Relaxed structures: Pm-3m VIr3(100) on Fm-3m LaS(100)

5 cells of VIr3(100) on 4 of LaS(100), with [02-1] along [011]; the film is strained by −2.4% and −2.4% in the plane and +1.7% along its normal. The learned potential PET-MAD placed the film on the substrate, for up to three pairs of terminations. DFT then relaxed up to 6 Å on each side of the interface, with the rest of the substrate held and the rest of the film rigid, and the same atoms of each slab alone.

The interface (60 Ir, 16 La, 16 S and 20 V atoms), relaxed in r2SCAN+rVV10:
112
Lattice="8.2953 0 0 0 8.2953 0 0 0 38.4" pbc="T T F"
S 4.146 0.006 6.585
S 8.294 0.006 6.585
S 4.146 4.153 6.585
S 8.294 4.153 6.585
La 2.072 2.08 6.832
La 6.219 2.08 6.832
La 2.072 6.227 6.832
La 6.219 6.227 6.832
La 0 0.004 9.63
La 4.148 0.004 9.63
S 2.072 2.078 9.639
S 6.22 2.078 9.639
La 0 4.152 9.63
La 4.148 4.152 9.63
S 2.072 6.226 9.639
S 6.22 6.226 9.639
La 2.073 2.076 12.469
La 6.219 2.075 12.54
La 2.072 6.223 12.54
La 6.221 6.223 12.511
S 4.149 4.153 12.652
S 8.29 4.151 12.652
S 4.149 8.294 12.652
S 8.292 8.294 12.652
S 2.074 2.075 15.208
S 6.221 6.222 15.309
S 6.217 2.07 15.557
S 2.069 6.217 15.557
La 0.029 0 15.843
La 4.141 0.025 15.842
La 4.122 4.145 15.839
La 8.292 4.117 15.84
Ir 6.193 2.07 18.192
Ir 2.046 6.217 18.192
Ir 2.84 0.411 18.412
Ir 0.385 1.275 18.415
Ir 3.703 2.867 18.413
Ir 1.248 3.729 18.416
Ir 7.028 4.58 18.426
Ir 4.555 5.382 18.428
Ir 7.83 7.054 18.426
Ir 5.357 7.854 18.429
Ir 7.014 0.465 20.238
V 4.539 1.222 20.169
V 7.845 2.919 20.174
Ir 5.37 3.674 20.237
V 2.893 4.564 20.174
Ir 0.439 5.396 20.237
Ir 3.649 7.041 20.238
V 1.196 7.87 20.17
Ir 2.044 2.068 20.279
V 6.193 6.216 20.256
Ir 2.876 0.41 22.198
Ir 0.385 1.239 22.198
Ir 6.192 2.07 22.214
Ir 3.704 2.902 22.197
Ir 1.212 3.73 22.197
Ir 7.026 4.562 22.17
Ir 4.537 5.385 22.17
Ir 2.045 6.218 22.214
Ir 7.848 7.051 22.171
Ir 5.359 7.873 22.171
Ir 7.022 0.411 24.114
V 4.533 1.241 24.114
Ir 2.045 2.07 24.114
V 7.851 2.9 24.114
Ir 5.363 3.729 24.114
V 2.874 4.559 24.114
Ir 0.386 5.388 24.114
V 6.192 6.218 24.114
Ir 3.704 7.047 24.114
V 1.215 7.877 24.114
Ir 2.874 0.411 26.046
Ir 0.386 1.241 26.046
Ir 6.192 2.07 26.046
Ir 3.704 2.9 26.046
Ir 1.215 3.729 26.046
Ir 7.022 4.559 26.046
Ir 4.533 5.388 26.046
Ir 2.045 6.218 26.046
Ir 7.851 7.047 26.046
Ir 5.363 7.877 26.046
V 4.536 1.239 27.916
V 7.854 2.898 27.916
V 2.877 4.557 27.916
V 6.195 6.216 27.916
V 1.218 7.875 27.916
Ir 7.021 0.408 27.988
Ir 2.043 2.067 27.988
Ir 5.362 3.727 27.988
Ir 0.384 5.386 27.988
Ir 3.702 7.045 27.988
Ir 2.874 0.409 29.93
Ir 0.386 1.238 29.931
Ir 6.192 2.068 29.93
Ir 3.704 2.897 29.931
Ir 1.215 3.727 29.93
Ir 7.023 4.556 29.931
Ir 4.533 5.386 29.93
Ir 2.045 6.215 29.931
Ir 7.851 7.045 29.93
Ir 5.364 7.874 29.931
Ir 7.021 0.409 31.846
V 4.539 1.239 31.762
Ir 2.044 2.068 31.846
V 7.857 2.898 31.762
Ir 5.362 3.727 31.846
V 2.88 4.557 31.762
Ir 0.385 5.386 31.846
V 6.198 6.216 31.762
Ir 3.703 7.045 31.846
V 1.22 7.875 31.762

The strained slab of Pm-3m VIr3(100) alone (60 Ir and 20 V atoms), relaxed in r2SCAN+rVV10:
80
Lattice="8.2953 0 0 0 8.2953 0 0 0 26.88" pbc="T T F"
Ir 2.872 0.415 6.698
Ir 0.384 1.243 6.698
Ir 6.19 2.075 6.698
Ir 3.702 2.902 6.698
Ir 1.213 3.734 6.698
Ir 7.02 4.562 6.698
Ir 4.531 5.393 6.698
Ir 2.043 6.221 6.698
Ir 7.849 7.052 6.698
Ir 5.361 7.88 6.698
V 4.532 1.244 8.418
V 7.85 2.903 8.418
V 2.872 4.562 8.418
V 6.191 6.221 8.418
V 1.213 7.88 8.418
Ir 7.02 0.415 8.575
Ir 2.043 2.074 8.575
Ir 5.361 3.733 8.575
Ir 0.384 5.392 8.575
Ir 3.702 7.051 8.575
Ir 2.872 0.415 10.493
Ir 0.384 1.245 10.493
Ir 6.191 2.074 10.493
Ir 3.702 2.904 10.493
Ir 1.213 3.733 10.493
Ir 7.02 4.563 10.493
Ir 4.531 5.392 10.493
Ir 2.043 6.222 10.493
Ir 7.849 7.051 10.493
Ir 5.361 7.881 10.493
Ir 7.02 0.415 12.414
V 4.532 1.244 12.414
Ir 2.043 2.074 12.414
V 7.85 2.904 12.414
Ir 5.361 3.733 12.414
V 2.872 4.563 12.414
Ir 0.384 5.392 12.414
V 6.191 6.222 12.414
Ir 3.702 7.051 12.414
V 1.213 7.881 12.414
Ir 2.872 0.415 14.346
Ir 0.384 1.244 14.346
Ir 6.191 2.074 14.346
Ir 3.702 2.904 14.346
Ir 1.213 3.733 14.346
Ir 7.02 4.563 14.346
Ir 4.532 5.392 14.346
Ir 2.043 6.222 14.346
Ir 7.85 7.051 14.346
Ir 5.361 7.881 14.346
V 4.534 1.243 16.216
V 7.853 2.902 16.216
V 2.875 4.561 16.216
V 6.193 6.22 16.216
V 1.216 7.879 16.216
Ir 7.019 0.412 16.288
Ir 2.042 2.071 16.288
Ir 5.36 3.73 16.288
Ir 0.383 5.39 16.288
Ir 3.701 7.049 16.288
Ir 2.873 0.413 18.23
Ir 0.385 1.242 18.231
Ir 6.191 2.072 18.23
Ir 3.703 2.901 18.231
Ir 1.214 3.731 18.23
Ir 7.021 4.56 18.231
Ir 4.532 5.39 18.23
Ir 2.044 6.219 18.231
Ir 7.85 7.049 18.23
Ir 5.362 7.878 18.231
Ir 7.02 0.413 20.145
V 4.537 1.243 20.062
Ir 2.042 2.072 20.145
V 7.855 2.902 20.062
Ir 5.361 3.731 20.145
V 2.878 4.561 20.062
Ir 0.383 5.39 20.145
V 6.196 6.22 20.062
Ir 3.701 7.049 20.145
V 1.219 7.879 20.062

The interface (60 Ir, 16 La, 16 S and 20 V atoms), relaxed in r2SCAN+rVV10:
112
Lattice="8.2953 0 0 0 8.2953 0 0 0 38.4" pbc="T T F"
S 4.146 0.006 6.837
S 8.294 0.006 6.837
S 4.146 4.153 6.837
S 8.294 4.153 6.837
La 2.072 2.08 7.084
La 6.219 2.08 7.084
La 2.072 6.227 7.084
La 6.219 6.227 7.084
La 0 0.004 9.881
La 4.148 0.004 9.881
S 2.072 2.078 9.89
S 6.22 2.078 9.89
La 0 4.152 9.881
La 4.148 4.152 9.881
S 2.072 6.226 9.89
S 6.22 6.226 9.89
S 4.147 4.149 12.746
S 4.146 0.003 12.756
La 2.067 2.073 12.809
La 6.225 2.071 12.807
S 8.294 4.15 12.756
La 2.071 6.228 12.808
La 6.224 6.227 12.805
S 0.001 0.002 12.896
La 4.15 0 15.671
La 4.148 4.143 15.665
La -0.001 4.152 15.671
S 6.236 2.122 15.834
S 2.07 6.172 15.842
S 6.165 6.23 15.821
La 8.294 8.29 15.821
S 2.116 2.064 15.854
Ir 5.805 0.803 18.146
Ir 0.828 2.494 18.138
Ir 2.517 7.471 18.143
V 3.273 1.714 18.214
V 6.584 3.247 18.207
V 1.736 5.029 18.211
Ir 7.497 5.782 18.151
V 5.056 6.562 18.203
Ir 4.162 4.139 18.337
V 0.013 8.283 18.436
Ir 0.014 4.136 20.045
Ir 4.161 8.285 20.044
Ir 1.697 0.807 20.107
Ir 7.493 1.674 20.107
Ir 4.992 2.454 20.134
Ir 2.478 3.307 20.133
Ir 5.845 4.969 20.135
Ir 3.331 5.822 20.134
Ir 0.831 6.602 20.11
Ir 6.625 7.47 20.109
Ir 5.819 0.816 22.065
V 3.338 1.649 22.104
Ir 0.84 2.479 22.065
V 6.65 3.314 22.105
Ir 4.161 4.138 22.062
V 1.674 4.962 22.104
Ir 7.484 5.796 22.066
V 4.986 6.626 22.105
Ir 2.503 7.46 22.065
V 0.013 8.286 22.102
Ir 1.673 0.82 24.002
Ir 7.48 1.649 24.002
Ir 4.991 2.478 24.002
Ir 2.502 3.308 24.002
Ir 0.014 4.138 24.002
Ir 5.821 4.967 24.002
Ir 3.332 5.797 24.002
Ir 0.843 6.626 24.002
Ir 6.65 7.456 24.002
Ir 4.162 8.285 24.002
Ir 5.821 0.82 25.934
V 3.332 1.649 25.934
Ir 0.843 2.478 25.934
V 6.65 3.308 25.934
Ir 4.162 4.138 25.934
V 1.673 4.967 25.934
Ir 7.48 5.797 25.934
V 4.991 6.626 25.934
Ir 2.502 7.456 25.934
V 0.014 8.285 25.934
Ir 1.673 0.819 27.849
Ir 7.48 1.648 27.849
Ir 4.991 2.478 27.849
Ir 2.503 3.307 27.849
Ir 0.014 4.138 27.849
Ir 5.821 4.966 27.849
Ir 3.332 5.797 27.849
Ir 0.844 6.625 27.849
Ir 6.65 7.456 27.849
Ir 4.162 8.284 27.849
Ir 5.821 0.82 29.791
V 3.332 1.646 29.827
Ir 0.844 2.479 29.791
V 6.651 3.305 29.827
Ir 4.162 4.138 29.791
V 1.673 4.964 29.827
Ir 7.48 5.797 29.791
V 4.991 6.623 29.827
Ir 2.503 7.456 29.791
V 0.014 8.282 29.827
Ir 1.675 0.819 31.615
Ir 7.482 1.645 31.615
Ir 4.993 2.478 31.615
Ir 2.505 3.305 31.615
Ir 0.016 4.137 31.615
Ir 5.823 4.964 31.615
Ir 3.334 5.796 31.615
Ir 0.846 6.623 31.615
Ir 6.652 7.455 31.615
Ir 4.164 8.282 31.615

The strained slab of Pm-3m VIr3(100) alone (60 Ir and 20 V atoms), relaxed in r2SCAN+rVV10:
80
Lattice="8.2953 0 0 0 8.2953 0 0 0 26.88" pbc="T T F"
Ir 5.82 0.818 6.771
V 3.333 1.646 6.76
Ir 0.843 2.477 6.771
V 6.652 3.305 6.76
Ir 4.161 4.136 6.771
V 1.675 4.964 6.76
Ir 7.479 5.795 6.771
V 4.993 6.623 6.76
Ir 2.502 7.454 6.771
V 0.015 8.283 6.76
Ir 1.673 0.817 8.658
Ir 7.479 1.647 8.658
Ir 4.991 2.476 8.658
Ir 2.502 3.306 8.658
Ir 0.014 4.136 8.658
Ir 5.82 4.965 8.658
Ir 3.332 5.795 8.658
Ir 0.843 6.624 8.658
Ir 6.65 7.454 8.658
Ir 4.161 8.283 8.658
Ir 5.82 0.817 10.596
V 3.332 1.647 10.624
Ir 0.843 2.476 10.596
V 6.651 3.306 10.624
Ir 4.161 4.135 10.596
V 1.673 4.965 10.624
Ir 7.479 5.795 10.596
V 4.992 6.624 10.624
Ir 2.502 7.454 10.596
V 0.014 8.283 10.624
Ir 1.673 0.818 12.533
Ir 7.48 1.647 12.533
Ir 4.991 2.477 12.533
Ir 2.502 3.306 12.533
Ir 0.014 4.136 12.533
Ir 5.821 4.965 12.533
Ir 3.332 5.795 12.533
Ir 0.843 6.624 12.533
Ir 6.65 7.454 12.533
Ir 4.161 8.283 12.533
Ir 5.821 0.818 14.465
V 3.332 1.647 14.465
Ir 0.843 2.477 14.465
V 6.65 3.306 14.465
Ir 4.161 4.136 14.465
V 1.673 4.965 14.465
Ir 7.48 5.795 14.465
V 4.991 6.624 14.465
Ir 2.502 7.454 14.465
V 0.014 8.283 14.465
Ir 1.673 0.817 16.38
Ir 7.48 1.646 16.38
Ir 4.991 2.477 16.38
Ir 2.503 3.305 16.38
Ir 0.014 4.136 16.38
Ir 5.821 4.964 16.38
Ir 3.332 5.795 16.38
Ir 0.844 6.623 16.38
Ir 6.65 7.454 16.38
Ir 4.162 8.282 16.38
Ir 5.821 0.818 18.322
Ir 0.844 2.477 18.322
Ir 4.162 4.136 18.322
Ir 7.48 5.795 18.322
Ir 2.503 7.454 18.322
V 3.332 1.644 18.358
V 6.65 3.303 18.358
V 1.673 4.962 18.358
V 4.991 6.621 18.358
V 0.014 8.28 18.358
Ir 1.675 0.817 20.146
Ir 7.482 1.643 20.146
Ir 4.993 2.476 20.146
Ir 2.505 3.303 20.146
Ir 0.016 4.135 20.146
Ir 5.823 4.962 20.146
Ir 3.334 5.794 20.146
Ir 0.846 6.621 20.146
Ir 6.652 7.453 20.146
Ir 4.164 8.28 20.146
